Relaxed structures: YTeBr

Sheets with different numbers of (001) layers were taken from layered YTeBr, stacked as in the bulk. Indices refer to the conventional cell of the ordered crystal (Pmmn). Each sheet stands free in vacuum, and its atoms and in-plane lattice relaxed.

YTeBr (Pmmn), relaxed in rVV10 (our DFT code):
{"group": "Pmmn", "origin": 2, "cell": {"a": 4.243, "b": 6.128, "c": 8.085}, "sites": [["Br", "2b", 0.25, 0.75, 0.3848], ["Te", "2b", 0.25, 0.75, 0.87], ["Y", "2a", 0.25, 0.25, 0.8487]]}

YTeBr (Pmmn), relaxed in LDA (SIESTA):
{"group": "Pmmn", "origin": 2, "cell": {"a": 4.111, "b": 5.976, "c": 7.87}, "sites": [["Br", "2b", 0.25, 0.75, 0.3828], ["Te", "2b", 0.25, 0.75, 0.8641], ["Y", "2a", 0.25, 0.25, 0.8523]]}

A sheet of YTeBr (Pmmn), 1 layer, relaxed in HSE06+D3 (VASP):
6
Lattice="6.0844 0 0 0 4.2207 0 0 0 19.2216" pbc="T T F"
Br 0 2.11 6.539
Y 0 0 8.396
Te 3.042 0 8.587
Te 0 2.11 10.635
Y 3.042 2.11 10.826
Br 3.042 0 12.682

A sheet of YTeBr (Pmmn), 1 layer, relaxed in rVV10 (our DFT code):
6
Lattice="6.1405 0 0 0 4.2454 0 0 0 19.2216" pbc="T T F"
Br 0 2.123 6.526
Y 0 0 8.408
Te 3.07 0 8.537
Te 0 2.123 10.684
Y 3.07 2.123 10.814
Br 3.07 0 12.696

A sheet of YTeBr (Pmmn), 1 layer, relaxed in r2SCAN+D3(BJ) (our DFT code):
6
Lattice="6.0935 0 0 0 4.2213 0 0 0 19.2216" pbc="T T F"
Br 0 2.111 6.551
Y 0 0 8.412
Te 3.047 0 8.562
Te 0 2.111 10.659
Y 3.047 2.111 10.81
Br 3.047 0 12.671

A sheet of YTeBr (Pmmn), 1 layer, relaxed in LDA (SIESTA):
6
Lattice="5.9875 0 0 0 4.1144 0 0 0 19.2216" pbc="T T F"
Br 0 2.057 6.645
Y 0 0 8.483
Te 2.994 0 8.506
Te 0 2.057 10.716
Y 2.994 2.057 10.738
Br 2.994 0 12.576

A sheet of YTeBr (Pmmn), 2 layers, relaxed in HSE06+D3 (VASP):
12
Lattice="6.0817 0 0 0 4.2233 0 0 0 27.3048" pbc="T T F"
Br 0 2.112 6.472
Y 0 0 8.327
Te 3.041 0 8.521
Te 0 2.112 10.561
Y 3.041 2.112 10.755
Br 3.041 0 12.604
Br 0 2.112 14.701
Y 0 0 16.55
Te 3.041 0 16.744
Te 0 2.112 18.784
Y 3.041 2.112 18.978
Br 3.041 0 20.833

A sheet of YTeBr (Pmmn), 2 layers, relaxed in rVV10 (our DFT code):
12
Lattice="6.1342 0 0 0 4.2437 0 0 0 27.3048" pbc="T T F"
Br 0 2.122 6.513
Y 0 0 8.396
Te 3.067 0 8.546
Te 0 2.122 10.671
Y 3.067 2.122 10.822
Br 3.067 0 12.709
Br 0 2.122 14.596
Y 0 0 16.483
Te 3.067 0 16.634
Te 0 2.122 18.759
Y 3.067 2.122 18.909
Br 3.067 0 20.792

A sheet of YTeBr (Pmmn), 2 layers, relaxed in r2SCAN+D3(BJ) (our DFT code):
12
Lattice="6.0863 0 0 0 4.2197 0 0 0 27.3048" pbc="T T F"
Br 0 2.11 6.52
Y 0 0 8.383
Te 3.043 0 8.547
Te 0 2.11 10.628
Y 3.043 2.11 10.793
Br 3.043 0 12.654
Br 0 2.11 14.651
Y 0 0 16.512
Te 3.043 0 16.677
Te 0 2.11 18.758
Y 3.043 2.11 18.922
Br 3.043 0 20.785

A sheet of YTeBr (Pmmn), 2 layers, relaxed in LDA (SIESTA):
12
Lattice="5.9818 0 0 0 4.1124 0 0 0 27.3048" pbc="T T F"
Br 0 2.056 6.737
Y 0 0 8.577
Te 2.991 0 8.633
Te 0 2.056 10.807
Y 2.991 2.056 10.867
Br 2.991 0 12.716
Br 0 2.056 14.589
Y 0 0 16.437
Te 2.991 0 16.498
Te 0 2.056 18.672
Y 2.991 2.056 18.728
Br 2.991 0 20.568
